Relaxed point defects in Sr2Si5N8 (Cc)

Each is one defect in a periodic cell, named by the atoms that it adds and removes. Nearby atoms may have rearranged, and its site needn't be the most stable one. Unless it was free, the lattice is the bulk crystal's, which may come from another functional.

N in place of one Si atom (N49Si29Sr12, charge -3), loosely relaxed in r2SCAN:
90
Lattice="-3.7224 0 9.0213 -7.2899 -8.5483 0.0351 7.2899 -8.5483 -0.0351" pbc="T T T"
Si 3.455 -11.341 0.538
Si 3.513 -5.682 0.509
Si -3.77 -8.593 0.574
Si -2.655 -11.448 1.139
Si 4.627 -8.547 1.071
Si -2.699 -5.699 1.069
N 3.614 -9.894 1.511
N 3.715 -7.099 1.534
N -3.638 -12.822 1.553
N -3.573 -10.028 1.621
N -3.65 -7.107 1.565
N -3.565 -4.191 1.608
Sr 0.947 -12.796 1.928
Sr -6.397 -9.98 1.939
N 6.094 -8.532 1.856
N -1.195 -11.448 1.985
Sr 0.935 -7.044 2.021
N -1.248 -5.695 1.972
N 0.898 -3.925 2.383
N 0.872 -9.561 2.499
N -6.411 -6.738 2.456
Si -4.767 -12.647 2.867
Si 2.51 -9.773 2.864
Si -4.777 -6.947 2.895
Si -0.485 -16.097 3.137
Si -0.505 -4.657 3.113
Si -0.503 -10.383 3.178
Si -3.41 -9.812 3.329
Si 3.928 -6.918 3.274
Si -3.387 -4.054 3.325
N -1.786 -15.187 3.824
N 2.838 -11.269 3.787
N -4.466 -8.499 3.76
N 2.843 -5.605 3.75
N -4.188 -11.331 3.915
N -1.827 -9.512 3.881
N 3.137 -8.424 3.869
N -4.175 -5.552 3.878
N -1.788 -3.753 3.862
N -7.187 -8.708 4.288
Sr -1.969 -7.054 4.284
N 0.141 -5.709 4.331
N 0.115 -11.413 4.405
Sr -1.922 -12.801 4.498
Sr -1.948 -1.343 4.499
Si 1.66 -5.713 5.032
Si 1.647 -11.401 5.076
Si -5.687 -8.558 5.051
Si -4.552 -11.366 5.649
Si 2.849 -8.503 5.617
Si -4.599 -5.734 5.639
N -5.572 -7.065 5.776
N -5.572 -10.04 6.042
N 1.888 -9.929 6.039
N 1.916 -7.105 6.03
N -5.422 -12.852 6.09
N -5.463 -4.25 6.12
Sr -0.902 -4.277 6.323
N -3.064 -5.729 6.403
N -3.097 -11.373 6.474
Sr -1.021 -9.936 6.472
N 4.287 -8.519 6.468
N -0.787 -7.387 6.703
Sr -7.871 -7.148 6.774
N -1.018 -13.13 6.874
N -8.334 -10.442 6.963
Si 0.765 -7.268 7.309
Si -6.693 -10.163 7.417
Si -2.136 -6.672 7.449
Si -6.68 -4.381 7.41
Si -2.376 -12.404 7.66
Si -2.366 -1.065 7.689
Si -5.247 -13.032 7.836
Si 2.015 -10.144 7.78
N -3.065 -8.046 7.99
N 0.852 -11.351 8.219
N -6.418 -8.81 8.345
N 1.022 -5.819 8.295
N -3.667 -13.318 8.366
N -6.08 -11.58 8.413
N 1.247 -8.61 8.353
N -6.206 -5.589 8.447
N -3.712 -1.954 8.354
N -1.694 -5.694 8.77
Sr -3.887 -4.488 8.814
Sr -3.753 -15.729 8.938
N -1.81 -11.387 8.923
Sr -3.97 -10.045 8.922
N -9.08 -8.618 9.004
N -3.778 -7.655 8.966

N in place of one Si atom (N49Si29Sr12, charge -5), loosely relaxed in r2SCAN:
90
Lattice="-3.7224 0 9.0213 -7.2899 -8.5483 0.0351 7.2899 -8.5483 -0.0351" pbc="T T T"
Si 3.523 -5.635 0.501
Si 3.424 -11.345 0.56
Si -3.813 -8.599 0.583
Si -2.623 -11.419 1.136
Si 4.58 -8.527 1.053
Si -2.708 -5.703 1.062
N 3.623 -9.906 1.54
N 3.727 -7.06 1.543
N -3.583 -12.799 1.589
N -3.573 -10.017 1.636
N -3.668 -7.109 1.56
N -3.575 -4.201 1.615
Sr 0.976 -7.132 1.704
N 6.069 -8.507 1.816
Sr 0.914 -12.782 1.914
Sr -6.434 -9.99 1.926
N -1.231 -5.693 1.909
N -1.161 -11.382 1.953
N -6.419 -6.747 2.441
N 0.916 -3.91 2.364
N 0.877 -9.527 2.593
Si -4.756 -12.645 2.866
Si 2.516 -9.76 2.889
Si -4.788 -6.943 2.904
Si -0.503 -16.099 3.113
Si -0.475 -4.687 3.073
Si -0.492 -10.377 3.203
Si -3.413 -9.805 3.35
Si 3.939 -6.898 3.275
Si -3.385 -4.07 3.331
N -1.768 -15.164 3.83
N 2.861 -11.268 3.81
N -4.474 -8.492 3.779
N 2.885 -5.577 3.772
N -1.775 -3.785 3.833
N -4.202 -11.318 3.929
N -1.833 -9.534 3.915
N 3.187 -8.424 3.882
N -4.193 -5.556 3.881
N -7.212 -8.76 4.224
Sr -1.924 -7.049 4.331
N 0.168 -5.713 4.285
N 0.127 -11.483 4.367
Sr -1.944 -12.756 4.52
Sr -1.948 -1.395 4.525
Si -5.739 -8.562 5.031
Si 1.663 -5.713 5.007
Si 1.636 -11.414 5.074
Si 2.844 -8.5 5.615
Si -4.581 -11.351 5.658
N -5.691 -7.034 5.699
Si -4.599 -5.769 5.659
N -5.619 -10.03 6.039
N 1.875 -9.93 6.029
N 1.936 -7.092 6.029
N -5.431 -12.848 6.086
N -5.461 -4.253 6.143
N -3.081 -5.864 6.401
Sr -0.957 -4.442 6.369
N -3.14 -11.318 6.515
N 4.278 -8.536 6.481
N -0.783 -7.218 6.612
Sr -1.083 -9.789 6.702
Sr -7.906 -7.132 6.791
N -1.063 -13.109 6.86
N -8.376 -10.502 6.977
Si 0.732 -7.227 7.28
Si -6.738 -10.189 7.417
Si -6.723 -4.367 7.394
Si -2.408 -12.379 7.676
Si -2.232 -6.848 7.657
Si -2.396 -1.098 7.698
Si -5.248 -13.025 7.831
Si 1.975 -10.142 7.774
N 0.805 -11.345 8.218
N -3.67 -13.348 8.341
N -6.483 -8.815 8.335
N 1.193 -8.606 8.33
N 1.064 -5.822 8.319
N -6.079 -11.569 8.41
N -6.288 -5.597 8.427
N -3.759 -1.97 8.354
N -3.612 -7.51 8.543
N -2.164 -8.328 8.576
N -1.64 -5.534 8.715
Sr -3.9 -4.577 8.725
Sr -3.979 -9.82 8.832
Sr -3.789 -15.745 8.918
N -1.845 -11.429 8.972
N -9.126 -8.649 9.019

N in place of one Si atom (N49Si29Sr12, charge +2, atomic moments summing to 0.6 μB), loosely relaxed in r2SCAN:
90
Lattice="-3.7224 0 9.0213 -7.2899 -8.5483 0.0351 7.2899 -8.5483 -0.0351" pbc="T T T"
Si 3.518 -11.382 0.536
Si 3.501 -5.64 0.527
Si -3.715 -8.53 0.562
Si -2.62 -11.418 1.12
Si 4.582 -8.553 1.148
Si -2.566 -5.697 1.097
N 3.678 -9.947 1.55
N -3.614 -12.784 1.557
N -3.518 -9.96 1.563
N -3.424 -7.138 1.575
N 3.777 -7.077 1.561
N -3.523 -4.269 1.574
Sr 0.971 -12.776 1.856
Sr -6.313 -9.828 1.944
Sr 0.885 -7.111 1.854
N -1.094 -5.628 1.876
N -1.174 -11.438 1.971
N -6.122 -6.772 2.097
N 6.007 -8.616 2.264
N 0.899 -9.597 2.422
N 0.928 -3.815 2.464
Si -4.606 -6.947 2.82
Si -4.737 -12.61 2.881
Si 2.511 -9.822 2.862
Si -0.438 -4.651 3.136
Si -0.479 -10.375 3.152
Si -3.359 -9.782 3.309
Si 3.806 -6.982 3.283
Si -3.371 -4.094 3.316
N -1.004 -16.456 3.411
N 2.859 -11.308 3.788
N -1.787 -9.467 3.848
N -4.495 -8.473 3.759
N 2.923 -5.595 3.804
N -1.784 -15.472 3.893
N -4.119 -11.294 3.895
N 3.104 -8.469 3.889
N -4.179 -5.603 3.893
N -1.791 -3.846 3.881
N -7.315 -8.419 4.228
N 0.179 -5.738 4.326
Sr -1.887 -12.791 4.436
N 0.127 -11.397 4.397
Sr -1.875 -7.051 4.426
Sr -1.985 -1.513 4.581
Si -5.703 -8.515 5.001
Si 1.653 -11.417 5.069
Si 1.672 -5.722 5.06
Si -4.527 -11.347 5.61
Si 2.794 -8.52 5.648
Si -4.497 -5.679 5.63
N -5.653 -10.002 5.913
N -5.456 -7.136 6.036
N -5.406 -12.822 6.075
N 1.908 -9.98 6.099
N 1.824 -7.145 6.076
N -5.465 -4.301 6.076
Sr -0.942 -9.997 6.383
N -3.035 -5.722 6.446
Sr -0.898 -4.361 6.414
N -3.086 -11.319 6.479
N 4.268 -8.516 6.451
Sr -8.201 -7.121 6.623
N -0.972 -13.166 6.908
N -8.299 -10.386 7.004
N -0.941 -7.52 6.96
Si -6.655 -10.16 7.361
Si 0.677 -7.285 7.39
Si -6.62 -4.433 7.377
Si -2.353 -12.387 7.647
Si -2.343 -6.748 7.658
Si -2.34 -0.993 7.709
Si -5.231 -12.996 7.815
Si 2.057 -10.154 7.843
Si -5.238 -7.329 7.792
N -3.65 -13.294 8.345
N 0.989 -11.481 8.282
N -6.303 -8.655 8.253
N -3.666 -7.633 8.335
N 0.981 -5.766 8.283
N -6.017 -11.482 8.388
N -6.04 -5.808 8.369
N 1.319 -8.613 8.485
N -3.659 -1.824 8.464
Sr -3.787 -15.678 8.909
N -1.729 -11.374 8.89
N -8.977 -8.457 8.919
N -1.747 -5.71 8.897
Sr -3.739 -4.284 8.922
Sr -3.78 -10.033 8.958

N in place of one Si atom (N49Si29Sr12, charge -2, atomic moments summing to 0.7 μB), loosely relaxed in r2SCAN:
90
Lattice="-3.7224 0 9.0213 -7.2899 -8.5483 0.0351 7.2899 -8.5483 -0.0351" pbc="T T T"
Si 3.478 -11.345 0.537
Si 3.493 -5.697 0.526
Si -3.756 -8.585 0.576
Si -2.67 -11.451 1.13
Si 4.642 -8.55 1.078
Si -2.676 -5.697 1.068
N -3.654 -12.824 1.547
N 3.622 -9.894 1.505
N 3.731 -7.103 1.544
N -3.578 -10.031 1.616
N -3.63 -7.103 1.567
N -3.548 -4.196 1.604
Sr 0.962 -12.809 1.944
Sr -6.378 -9.963 1.949
N 6.105 -8.538 1.869
N -1.193 -11.446 1.952
N -1.214 -5.694 1.96
Sr 0.955 -7.043 2.074
N 0.87 -9.561 2.44
N 0.897 -3.911 2.401
N -6.399 -6.741 2.46
Si 2.511 -9.774 2.845
Si -4.769 -12.646 2.877
Si -4.763 -6.949 2.893
Si -0.473 -16.097 3.146
Si -0.498 -10.386 3.146
Si -0.501 -4.654 3.121
Si -3.403 -9.814 3.324
Si 3.934 -6.921 3.283
Si -3.381 -4.051 3.321
N -1.781 -15.195 3.837
N 2.84 -11.265 3.771
N -4.453 -8.5 3.759
N 2.837 -5.612 3.753
N -4.17 -11.335 3.918
N -1.813 -9.517 3.862
N 3.117 -8.422 3.863
N -4.159 -5.553 3.88
N -1.786 -3.753 3.864
N -7.172 -8.692 4.311
Sr -1.97 -7.064 4.299
N 0.131 -5.715 4.346
N 0.128 -11.413 4.373
Sr -1.916 -12.815 4.487
Sr -1.943 -1.327 4.48
Si 1.654 -5.717 5.039
Si 1.657 -11.403 5.06
Si -5.663 -8.557 5.059
Si -4.537 -11.369 5.649
Si 2.835 -8.503 5.615
Si -4.591 -5.728 5.637
N -5.517 -7.081 5.809
N 1.886 -9.936 6.035
N 1.865 -7.123 6.029
N -5.412 -12.855 6.087
N -5.546 -10.038 6.051
N -5.459 -4.25 6.105
Sr -0.894 -4.247 6.306
Sr -0.96 -9.998 6.405
N -3.053 -5.702 6.419
N -3.085 -11.364 6.488
N 4.279 -8.503 6.457
Sr -7.863 -7.152 6.747
N -0.86 -7.471 6.785
N -0.999 -13.133 6.871
N -8.318 -10.412 6.956
Si 0.73 -7.289 7.323
Si -6.675 -10.154 7.415
Si -6.657 -4.387 7.409
Si -2.152 -6.638 7.468
Si -2.362 -12.422 7.656
Si -2.355 -1.038 7.679
Si -5.263 -13.042 7.83
Si 2.025 -10.135 7.779
N -3.319 -7.915 7.998
N 0.877 -11.357 8.22
N 0.96 -5.809 8.269
N -3.678 -13.307 8.37
N -6.086 -11.584 8.405
N -6.387 -8.812 8.36
N 1.257 -8.609 8.36
N -6.161 -5.583 8.448
N -3.698 -1.923 8.354
Sr -3.881 -4.389 8.839
Sr -3.752 -15.725 8.938
N -1.787 -11.399 8.916
Sr -3.938 -10.171 8.911
N -4.045 -7.657 8.912
N -1.763 -5.766 8.86
N -9.058 -8.592 8.988

N in place of one Si atom (N49Si29Sr12, charge -4, atomic moments summing to 0.7 μB), loosely relaxed in r2SCAN:
90
Lattice="-3.7224 0 9.0213 -7.2899 -8.5483 0.0351 7.2899 -8.5483 -0.0351" pbc="T T T"
Si 3.433 -11.34 0.549
Si 3.525 -5.668 0.516
Si -3.789 -8.597 0.586
Si 4.61 -8.537 1.066
Si -2.701 -5.696 1.063
Si -2.643 -11.443 1.154
N 3.607 -9.891 1.52
N 3.707 -7.094 1.546
N -3.622 -12.814 1.572
N -3.566 -10.022 1.637
N -3.652 -7.105 1.568
N -3.568 -4.194 1.615
N 6.087 -8.519 1.833
Sr 0.927 -12.791 1.928
Sr -6.409 -9.977 1.937
Sr 0.942 -7.058 1.874
N -1.221 -5.692 1.914
N -1.19 -11.431 2.003
N 0.905 -3.909 2.376
N 0.87 -9.539 2.528
N -6.412 -6.743 2.453
Si -4.765 -12.644 2.873
Si 2.512 -9.762 2.88
Si -4.781 -6.946 2.906
Si -0.493 -16.099 3.127
Si -0.486 -4.675 3.088
Si -0.499 -10.377 3.204
Si -3.41 -9.804 3.349
Si 3.935 -6.909 3.281
Si -3.391 -4.064 3.333
N -1.774 -15.171 3.823
N 2.85 -11.264 3.801
N -4.468 -8.491 3.78
N 2.869 -5.589 3.764
N -4.197 -11.321 3.924
N -1.826 -9.503 3.899
N 3.162 -8.425 3.881
N -4.192 -5.552 3.888
N -1.784 -3.792 3.855
N -7.197 -8.741 4.251
Sr -1.959 -7.036 4.347
N 0.17 -5.736 4.276
N 0.122 -11.434 4.398
Sr -1.929 -12.775 4.519
Sr -1.935 -1.38 4.528
Si -5.716 -8.563 5.048
Si 1.665 -5.717 5.021
Si 1.641 -11.395 5.085
Si 2.86 -8.5 5.623
Si -4.572 -11.362 5.658
N -5.648 -7.044 5.736
Si -4.612 -5.744 5.659
N -5.603 -10.039 6.043
N 1.889 -9.92 6.037
N 1.962 -7.087 6.044
N -5.44 -12.854 6.098
N -5.466 -4.243 6.137
Sr -0.913 -4.395 6.348
N -3.099 -5.778 6.434
N -3.12 -11.376 6.48
N 4.3 -8.537 6.473
Sr -1.113 -9.802 6.58
N -0.734 -7.174 6.646
Sr -7.887 -7.14 6.8
N -1.044 -13.125 6.876
N -8.353 -10.497 6.994
Si 0.775 -7.215 7.305
Si -6.71 -10.184 7.427
Si -6.71 -4.364 7.403
Si -2.213 -6.773 7.536
Si -2.392 -12.39 7.671
Si -2.378 -1.088 7.701
Si -5.235 -13.025 7.848
Si 1.984 -10.134 7.78
N -2.75 -8.358 7.822
N 0.821 -11.342 8.221
N 1.209 -8.599 8.343
N -3.658 -13.336 8.365
N -6.063 -11.569 8.43
N -6.439 -8.814 8.351
N 1.077 -5.815 8.352
N -6.25 -5.589 8.433
N -3.745 -1.953 8.36
N -3.599 -7.587 8.672
Sr -3.892 -4.524 8.739
N -1.668 -5.667 8.772
Sr -3.759 -15.737 8.934
N -1.836 -11.403 8.956
Sr -3.987 -9.954 8.957
N -9.098 -8.635 9.015

Sr in place of one N atom (N47Si30Sr13, charge +1), loosely relaxed in r2SCAN:
90
Lattice="-3.7224 0 9.0213 -7.2899 -8.5483 0.0351 7.2899 -8.5483 -0.0351" pbc="T T T"
Sr -0.047 -9.855 0.154
Si 3.588 -5.643 0.55
Si 3.493 -11.35 0.564
Si -3.861 -8.536 0.595
Si -2.599 -11.389 1.149
Si 4.637 -8.546 1.076
Si -2.672 -5.711 1.12
N 3.661 -9.917 1.546
N 3.756 -7.086 1.546
N -3.564 -12.768 1.576
N -3.534 -9.952 1.595
N -3.641 -7.098 1.589
N -3.566 -4.253 1.588
Sr 0.915 -12.78 1.911
Sr -6.438 -9.97 1.91
N 6.108 -8.503 1.857
Sr 1.058 -7.002 1.926
N -1.167 -5.704 1.891
N -1.156 -11.334 2.012
N 0.921 -3.897 2.34
N 0.877 -9.493 2.545
N -6.409 -6.713 2.499
Si -4.749 -12.63 2.85
Si 2.533 -9.759 2.876
Si -4.787 -6.933 2.905
Si -0.527 -16.042 3.117
Si -0.448 -4.648 3.088
Si -0.489 -10.325 3.253
Si -3.427 -9.787 3.315
Si 3.942 -6.901 3.284
Si -3.393 -4.09 3.325
N 2.868 -5.579 3.741
N -1.782 -15.113 3.845
N 2.839 -11.304 3.764
N -4.522 -8.473 3.823
N -4.205 -11.296 3.909
N 3.174 -8.43 3.877
N -4.162 -5.605 3.935
N -1.794 -3.851 3.851
N -1.869 -9.487 3.962
Sr -1.805 -6.983 4.205
N 0.204 -5.69 4.295
N -7.308 -8.602 4.358
Sr -1.938 -12.712 4.451
N 0.134 -11.38 4.453
Sr -1.957 -1.452 4.487
Si -5.827 -8.593 5.026
Si 1.701 -5.714 5.028
Si 1.685 -11.432 5.073
Si -4.567 -11.391 5.636
Si 2.861 -8.524 5.615
Si -4.508 -5.751 5.679
N -5.581 -10.011 6.04
N 1.964 -7.105 6.04
N -5.396 -12.843 6.103
N 1.944 -9.987 6.067
N -5.512 -7.185 6.06
N -5.441 -4.324 6.114
Sr -3.33 -8.707 6.264
Sr -0.948 -4.453 6.395
N -3.106 -11.239 6.507
N 4.303 -8.58 6.452
Sr -8.27 -7.089 6.456
N -3.07 -5.999 6.53
Sr -0.673 -10.023 6.571
N -0.749 -7.353 6.7
N -1.005 -13.095 6.903
N -8.316 -10.506 7.021
Si 0.799 -7.255 7.313
Si -6.7 -10.194 7.411
Si -6.662 -4.425 7.389
Si -2.368 -12.328 7.676
Si -2.352 -1.089 7.698
Si 2.075 -10.173 7.817
Si -2.075 -6.911 7.781
Si -5.206 -12.985 7.853
Si -5.372 -7.347 7.901
N 0.948 -11.465 8.276
N -6.525 -8.658 8.255
N 1.063 -5.781 8.305
N -3.624 -13.275 8.368
N -5.971 -11.466 8.439
N 1.251 -8.649 8.351
N -6.173 -5.791 8.398
N -3.669 -1.971 8.394
Sr -3.778 -4.409 8.831
Sr -3.771 -15.696 8.942
N -1.763 -11.312 8.917
N -1.65 -5.641 8.86
N -9.118 -8.594 8.997

Sr in place of one N atom (N47Si30Sr13, charge +3), loosely relaxed in r2SCAN:
90
Lattice="-3.7224 0 9.0213 -7.2899 -8.5483 0.0351 7.2899 -8.5483 -0.0351" pbc="T T T"
Sr -0.083 -10.029 0.148
Si 3.51 -11.363 0.562
Si -3.767 -8.511 0.586
Si 3.511 -5.679 0.562
Si -2.643 -11.425 1.144
Si 4.641 -8.569 1.096
Si -2.633 -5.712 1.137
N 3.655 -9.932 1.546
N 3.743 -7.106 1.545
N -3.638 -12.786 1.555
N -3.557 -9.964 1.571
N -3.572 -7.107 1.617
N -3.548 -4.268 1.569
Sr 0.914 -12.809 1.937
Sr -6.371 -9.901 1.893
N 6.105 -8.54 1.895
N -1.143 -5.692 1.926
N -1.202 -11.379 2.018
Sr 1.044 -7.022 2.082
N 0.895 -3.84 2.413
N 0.852 -9.53 2.488
N -6.398 -6.748 2.455
Si -4.774 -12.634 2.877
Si 2.507 -9.777 2.855
Si -4.781 -6.946 2.877
Si -0.52 -16.038 3.12
Si -0.47 -4.606 3.13
Si -0.504 -10.349 3.233
Si -3.415 -9.81 3.286
Si 3.919 -6.914 3.287
Si -3.399 -4.07 3.304
N 2.818 -11.31 3.74
N -1.8 -15.13 3.837
N -4.487 -8.478 3.826
N 2.814 -5.609 3.753
N -4.177 -11.311 3.911
N -1.862 -9.481 3.939
N 3.109 -8.428 3.867
N -4.18 -5.598 3.895
N -1.818 -3.796 3.851
Sr -1.855 -6.96 4.082
Sr -1.932 -12.748 4.446
N 0.128 -11.398 4.43
N -7.273 -8.534 4.406
N 0.128 -5.662 4.362
Sr -1.966 -1.362 4.404
Si -5.78 -8.601 5.033
Si 1.68 -11.44 5.051
Si 1.644 -5.73 5.055
Si -4.537 -11.424 5.639
Si 2.795 -8.526 5.611
Si -4.505 -5.696 5.618
N -5.503 -10.006 6.049
N 1.758 -7.178 6.025
N -5.399 -12.858 6.106
N 1.953 -10.022 6.073
Sr -3.148 -8.814 6.135
N -5.353 -7.203 6.085
N -5.464 -4.333 6.085
Sr -0.921 -4.236 6.325
N 4.254 -8.505 6.432
Sr -8.265 -7.105 6.437
N -3.016 -5.807 6.417
N -3.072 -11.293 6.504
Sr -0.628 -10.193 6.573
N -0.967 -13.137 6.956
N -8.239 -10.34 6.971
N -1.003 -7.615 6.992
Si -6.619 -10.159 7.412
Si 0.666 -7.328 7.371
Si -6.617 -4.443 7.404
Si -2.365 -12.385 7.696
Si -9.603 -9.54 7.69
Si -2.243 -6.634 7.672
Si 2.112 -10.162 7.821
Si -5.254 -13.016 7.851
Si -5.267 -7.295 7.854
N 0.913 -5.782 8.245
N 1.006 -11.483 8.297
N -6.259 -8.661 8.35
N -3.67 -13.286 8.387
N -6.009 -11.492 8.433
N 1.254 -8.669 8.371
N -6.042 -5.801 8.415
N -3.607 -1.879 8.403
Sr -3.773 -15.721 8.928
N -1.745 -11.332 8.905
N -8.987 -8.471 8.892
N -1.797 -5.712 8.977
Sr -3.787 -4.266 8.988

Sr in place of one N atom (N47Si30Sr13, charge +5), loosely relaxed in r2SCAN:
90
Lattice="-3.7224 0 9.0213 -7.2899 -8.5483 0.0351 7.2899 -8.5483 -0.0351" pbc="T T T"
Sr -0.086 -10.098 0.2
Si 3.513 -11.354 0.571
Si 3.568 -5.691 0.588
Si -3.794 -8.524 0.65
Si 4.658 -8.575 1.101
Si -2.647 -11.428 1.16
Si -2.664 -5.704 1.18
N -3.63 -12.792 1.56
N -3.559 -9.969 1.599
N 3.664 -9.93 1.554
N 3.754 -7.117 1.551
N -3.565 -4.267 1.589
N -3.576 -7.113 1.654
Sr -6.392 -9.948 1.872
N 6.118 -8.547 1.902
N -1.137 -5.713 1.888
Sr 0.915 -12.823 1.958
N -1.205 -11.376 2.03
Sr 1.084 -7.024 2.152
N 0.9 -3.876 2.376
N 0.849 -9.528 2.495
N -6.387 -6.75 2.479
Si -4.777 -12.641 2.875
Si 2.51 -9.775 2.856
Si -4.782 -6.948 2.916
Si -0.516 -16.038 3.115
Si -0.459 -4.629 3.103
Si -0.498 -10.355 3.251
Si -3.425 -9.824 3.318
Si 3.922 -6.911 3.288
Si -3.4 -4.064 3.318
N -1.797 -15.111 3.811
N 2.832 -11.302 3.751
N 2.827 -5.602 3.757
N -1.806 -3.818 3.835
N -4.202 -11.315 3.916
N -4.49 -8.48 3.862
N 3.108 -8.424 3.861
N -4.161 -5.603 3.938
N -1.873 -9.515 3.983
Sr -1.84 -7.011 4.055
Sr -1.983 -1.371 4.346
Sr -1.942 -12.716 4.412
N 0.148 -11.415 4.43
N -7.302 -8.527 4.421
N 0.14 -5.674 4.353
Si -5.808 -8.651 5.012
Si 1.696 -11.43 5.056
Si 1.66 -5.725 5.056
Si -4.537 -11.423 5.644
Si 2.804 -8.537 5.601
Si -4.525 -5.694 5.636
N 1.829 -7.156 6.031
N -5.411 -12.846 6.111
N -5.505 -10.002 6.066
N 1.946 -10.016 6.076
N -5.438 -7.196 6.083
N -5.434 -4.321 6.119
Sr -3.184 -8.772 6.174
Sr -0.873 -4.144 6.21
Sr -8.466 -7.026 6.284
N 4.255 -8.548 6.421
N -3.085 -11.258 6.517
Sr -0.614 -10.183 6.536
N -3.093 -5.979 6.515
N -0.977 -13.095 6.922
N -0.886 -7.608 6.905
N -8.216 -10.331 6.967
Si -6.614 -10.188 7.419
Si 0.772 -7.331 7.374
Si -6.648 -4.375 7.388
Si -1.94 -6.51 7.551
Si -2.364 -12.357 7.69
Si -9.59 -9.552 7.684
Si -5.803 -7.222 7.711
Si 2.132 -10.163 7.823
Si -5.241 -13.013 7.855
N 1.011 -11.474 8.307
N 0.947 -5.787 8.26
N -3.656 -13.267 8.386
N -6.001 -11.486 8.448
N -6.237 -8.665 8.401
N 1.29 -8.668 8.382
N -6.146 -5.768 8.428
N -3.585 -1.904 8.392
N -1.734 -11.313 8.901
N -8.963 -8.478 8.882
Sr -3.774 -4.297 8.948
Sr -3.737 -15.703 8.964
N -1.758 -5.757 8.98

Sr in place of one N atom (N47Si30Sr13, charge -1), loosely relaxed in r2SCAN:
90
Lattice="-3.7224 0 9.0213 -7.2899 -8.5483 0.0351 7.2899 -8.5483 -0.0351" pbc="T T T"
Sr -0.03 -9.901 0.138
Si 3.559 -5.647 0.543
Si 3.516 -11.364 0.571
Si -3.822 -8.54 0.621
Si 4.614 -8.532 1.048
Si -2.586 -11.402 1.142
Si -2.627 -5.755 1.124
N 3.67 -9.915 1.544
N 3.705 -7.094 1.537
N -3.569 -12.777 1.565
N -3.514 -9.981 1.596
N -3.684 -7.075 1.605
N -3.538 -4.245 1.596
N 6.105 -8.445 1.761
Sr 0.898 -7.045 1.829
Sr 0.958 -12.786 1.922
Sr -6.439 -9.942 1.922
N -1.155 -5.568 1.932
N -1.146 -11.385 2.018
N 0.942 -3.853 2.38
N 0.897 -9.522 2.546
N -6.434 -6.704 2.499
Si -4.731 -12.628 2.86
Si 2.544 -9.764 2.88
Si -4.81 -6.923 2.926
Si -0.547 -16.063 3.084
Si -0.436 -4.589 3.129
Si -0.48 -10.343 3.239
Si -3.4 -9.804 3.31
Si 3.919 -6.912 3.276
Si -3.371 -4.087 3.327
N -4.524 -8.524 3.747
N 2.876 -5.577 3.748
N -1.797 -15.152 3.837
N 2.85 -11.297 3.772
N -4.149 -11.321 3.92
N -1.842 -9.496 3.949
N 3.177 -8.436 3.889
N -4.149 -5.578 3.913
N -1.79 -3.812 3.911
N -7.326 -8.736 4.216
Sr -1.821 -6.991 4.167
N 0.199 -5.668 4.316
Sr -1.912 -12.758 4.474
N 0.14 -11.391 4.454
Sr -1.991 -1.45 4.55
Si -5.861 -8.59 4.929
Si 1.703 -5.706 5.026
Si 1.691 -11.43 5.078
Si -4.555 -11.381 5.638
Si 2.874 -8.51 5.627
N -5.628 -7.122 5.727
Si -4.573 -5.791 5.652
N -5.622 -10.03 5.983
N 1.967 -7.096 6.039
N -5.374 -12.845 6.105
N 1.949 -9.971 6.06
N -5.419 -4.304 6.124
Sr -3.524 -8.602 6.302
Sr -0.965 -4.456 6.387
N -3.103 -11.227 6.526
Sr -0.739 -9.976 6.542
N 4.313 -8.545 6.481
N -3.092 -6.013 6.484
Sr -8.094 -7.124 6.554
N -0.745 -7.314 6.677
N -0.988 -13.119 6.924
N -8.33 -10.509 7.038
Si 0.793 -7.241 7.302
Si -6.698 -10.18 7.393
Si -6.628 -4.447 7.402
Si -2.352 -12.333 7.681
Si -2.092 -6.893 7.735
Si -2.348 -1.071 7.722
Si 2.056 -10.162 7.807
Si -5.204 -12.984 7.853
N 0.951 -11.456 8.268
N -6.537 -8.688 8.257
N 1.213 -8.645 8.323
N 1.058 -5.781 8.31
N -3.623 -13.267 8.373
N -5.97 -11.473 8.427
N -6.113 -5.779 8.421
N -3.685 -1.942 8.396
Si -5.194 -7.484 8.527
N -1.669 -5.626 8.83
Sr -3.795 -4.377 8.83
Sr -3.751 -15.69 8.915
N -1.74 -11.333 8.926
N -9.1 -8.596 9.025
